Relaxed structures: I41/a BaWO4(001) on Fd-3m ZnAl2O4(100)

1 cell of BaWO4(001) on 1 of ZnAl2O4(100), with [100] along [011]; the film is strained by +1.6% and +1.6% in the plane and −3.1% along its normal. The learned potential PET-MAD placed the film on the substrate, for up to three pairs of terminations. DFT then relaxed up to 6 Å on each side of the interface, with the rest of the substrate held and the rest of the film rigid, and the same atoms of each slab alone.

The interface (18 Al, 6 Ba, 60 O, 6 W and 9 Zn atoms), relaxed in r2SCAN+rVV10:
99
Lattice="5.7 0 0 0 5.7 0 0 0 50.4" pbc="T T F"
O 1.222 3.282 6.953
O 4.199 5.044 7.444
Al 5.586 4.091 7.534
Zn 2.373 2.898 8.34
O 5.65 1.139 9.247
Al 4.188 5.674 9.167
O 0.074 4.367 9.308
O 2.756 1.27 9.373
O 2.735 4.435 9.534
Al 1.321 0.015 9.594
Zn 5.686 2.701 10.375
O 4.08 0.008 11.237
O 1.575 0.033 11.381
Al 2.866 1.433 11.399
Al 2.852 4.278 11.399
O 1.579 2.838 11.507
O 4.114 2.848 11.499
Zn 5.621 0 12.413
O 2.85 1.587 13.298
O 2.85 4.113 13.298
Al 1.425 2.85 13.412
Al 4.275 2.85 13.412
O 0 1.587 13.527
O 0 4.113 13.527
Zn 2.85 0 14.42
O 1.263 2.85 15.313
O 4.437 2.85 15.313
Al 0 1.425 15.428
Al 0 4.275 15.428
O 1.263 0 15.542
O 4.437 0 15.542
Zn 2.85 2.85 16.435
O 0 1.263 17.328
O 0 4.437 17.328
Al 1.425 0 17.443
Al 4.275 0 17.443
O 2.85 1.263 17.557
O 2.85 4.437 17.557
Zn 0 2.85 18.451
O 1.587 0 19.344
O 4.113 0 19.344
Al 2.85 1.425 19.458
Al 2.85 4.275 19.458
O 1.587 2.85 19.573
O 4.113 2.85 19.573
Zn 0.001 5.641 20.465
O 2.855 1.581 21.359
O 2.853 4.113 21.374
O 0.003 1.581 21.518
Al 1.436 2.85 21.487
Al 4.274 2.853 21.461
O 0.006 4.079 21.621
Zn 2.916 0.004 22.511
Al 5.671 1.335 23.329
O 1.268 2.762 23.408
O 4.435 2.775 23.403
O 4.506 5.679 23.549
O 1.266 0.006 23.585
Al 5.647 4.222 23.595
Zn 2.897 2.714 24.551
O 0.189 4.254 25.413
Al 1.486 5.556 25.367
O 2.727 1.14 25.67
O 2.875 4.415 25.881
O 0.031 0.904 26.049
W 4.259 5.615 26.679
Ba 1.268 2.771 27.334
O 4.782 4.363 27.834
O 3.757 1.027 27.968
O 2.141 4.313 29.332
O 0.644 1.15 29.359
Ba 4.22 2.715 30.203
W 1.394 5.574 30.344
O 2.636 0.678 31.324
O 0.161 4.756 31.323
O 0.161 1.903 32.361
O 2.639 3.525 32.363
W 1.4 2.713 33.364
Ba 4.251 5.565 33.364
O 2.213 1.474 34.366
O 0.587 3.951 34.365
O 5.063 1.476 35.408
O 3.438 3.953 35.405
W 4.25 2.715 36.407
Ba 1.4 5.564 36.408
O 3.011 1.906 37.41
O 5.487 3.528 37.411
O 3.011 4.753 38.448
O 5.489 0.675 38.45
W 4.25 5.563 39.448
Ba 1.399 2.715 39.453
O 3.455 1.123 40.437
O 5.042 4.299 40.437
O 0.545 1.167 41.511
O 2.253 4.255 41.513
W 1.399 5.561 42.43
Ba 4.249 2.712 42.523
O 2.591 0.691 43.433
O 0.203 4.735 43.432

The strained slab of I41/a BaWO4(001) alone (6 Ba, 24 O and 6 W atoms), relaxed in r2SCAN+rVV10:
36
Lattice="5.7 0 0 0 5.7 0 0 0 30.24" pbc="T T F"
O 5.427 0.682 6.585
O 3.052 4.741 6.585
Ba 1.393 2.708 7.492
W 4.241 5.559 7.599
O 3.387 1.16 8.525
O 5.098 4.254 8.518
O 0.596 1.117 9.562
O 2.19 4.3 9.564
Ba 4.245 2.709 10.564
W 1.394 5.56 10.556
O 2.632 0.671 11.558
O 0.156 4.749 11.558
O 0.156 1.897 12.596
O 2.635 3.518 12.598
W 1.396 2.707 13.598
Ba 4.246 5.559 13.598
O 2.208 1.468 14.601
O 0.583 3.944 14.6
O 5.059 1.469 15.642
O 3.433 3.946 15.639
W 4.245 2.709 16.642
Ba 1.396 5.558 16.643
O 3.006 1.899 17.645
O 5.482 3.521 17.645
O 5.485 0.668 18.685
O 3.006 4.747 18.683
Ba 1.395 2.708 19.688
W 4.246 5.556 19.683
O 3.45 1.117 20.672
O 5.037 4.293 20.671
O 0.541 1.161 21.745
O 2.248 4.248 21.748
W 1.394 5.555 22.665
Ba 4.244 2.705 22.757
O 2.587 0.685 23.668
O 0.198 4.728 23.667

The interface (18 Al, 6 Ba, 60 O, 6 W and 9 Zn atoms), relaxed in r2SCAN+rVV10:
99
Lattice="5.7 0 0 0 5.7 0 0 0 50.4" pbc="T T F"
O 1.256 3.025 6.676
O 4.094 4.468 7.185
Al 5.627 3.745 7.352
Zn 2.728 3.066 7.817
O 5.605 1.133 8.854
Al 4.187 5.598 8.914
O 2.794 1.261 8.998
O 0.087 4.39 9.01
Al 1.339 0.063 9.225
O 2.712 4.457 9.242
Zn 5.699 2.673 10.061
O 4.083 0.008 10.918
O 1.557 0.072 11.028
Al 2.865 1.448 11.043
Al 2.824 4.29 11.08
O 1.567 2.847 11.188
O 4.112 2.855 11.169
Zn 5.629 0.003 12.089
O 2.85 1.587 12.97
O 2.85 4.113 12.97
Al 1.425 2.85 13.084
Al 4.275 2.85 13.084
O 0 1.587 13.199
O 0 4.113 13.199
Zn 2.85 0 14.092
O 1.263 2.85 14.985
O 4.437 2.85 14.985
Al 0 1.425 15.099
Al 0 4.275 15.099
O 1.263 0 15.214
O 4.437 0 15.214
Zn 2.85 2.85 16.107
O 0 1.263 17
O 0 4.437 17
Al 1.425 0 17.115
Al 4.275 0 17.115
O 2.85 1.263 17.229
O 2.85 4.437 17.229
Zn 0 2.85 18.122
O 1.587 0 19.015
O 4.113 0 19.015
Al 2.85 1.425 19.13
Al 2.85 4.275 19.13
O 1.587 2.85 19.244
O 4.113 2.85 19.244
Zn 5.699 0.002 20.114
O 2.852 1.575 21.05
O 2.853 4.125 21.048
Al 4.268 2.841 21.145
O 0.029 1.597 21.211
Al 1.443 2.86 21.153
O 0.004 4.109 21.214
Zn 2.903 5.693 22.242
Al 0.014 1.408 23.06
O 4.457 2.836 23.069
O 1.226 2.867 23.065
Al 5.655 4.306 23.061
O 4.562 0.037 23.182
O 1.256 5.665 23.414
Zn 2.889 2.822 24.307
Al 1.974 5.627 25.144
O 3.146 4.414 25.284
O 2.173 1.568 25.505
O 0.61 5.047 26.192
O 4.931 1.885 26.584
W 5.538 0.478 27.421
Ba 2.69 3.135 27.511
O 4.21 5.374 28.295
O 1.113 1.039 28.527
O 4.297 2.385 29.608
O 1.088 3.949 29.568
Ba 2.728 0.295 30.56
W 5.57 3.151 30.596
O 0.695 1.921 31.589
O 4.773 4.397 31.589
O 3.542 1.918 32.629
O 1.921 4.396 32.627
Ba 5.583 0.306 33.629
W 2.73 3.157 33.63
O 1.492 2.345 34.632
O 3.968 3.97 34.631
O 3.97 1.12 35.67
O 1.493 5.194 35.673
W 2.733 0.307 36.673
Ba 5.582 3.157 36.674
O 1.923 1.547 37.676
O 3.545 4.771 37.676
O 4.771 1.546 38.714
O 0.692 4.768 38.716
W 5.58 0.307 39.714
Ba 2.732 3.158 39.719
O 1.14 1.102 40.703
O 4.316 5.215 40.703
O 4.272 2.305 41.779
O 1.185 4.012 41.777
W 5.579 3.158 42.696
Ba 2.729 0.309 42.789
O 0.709 1.966 43.699
O 4.752 4.354 43.698
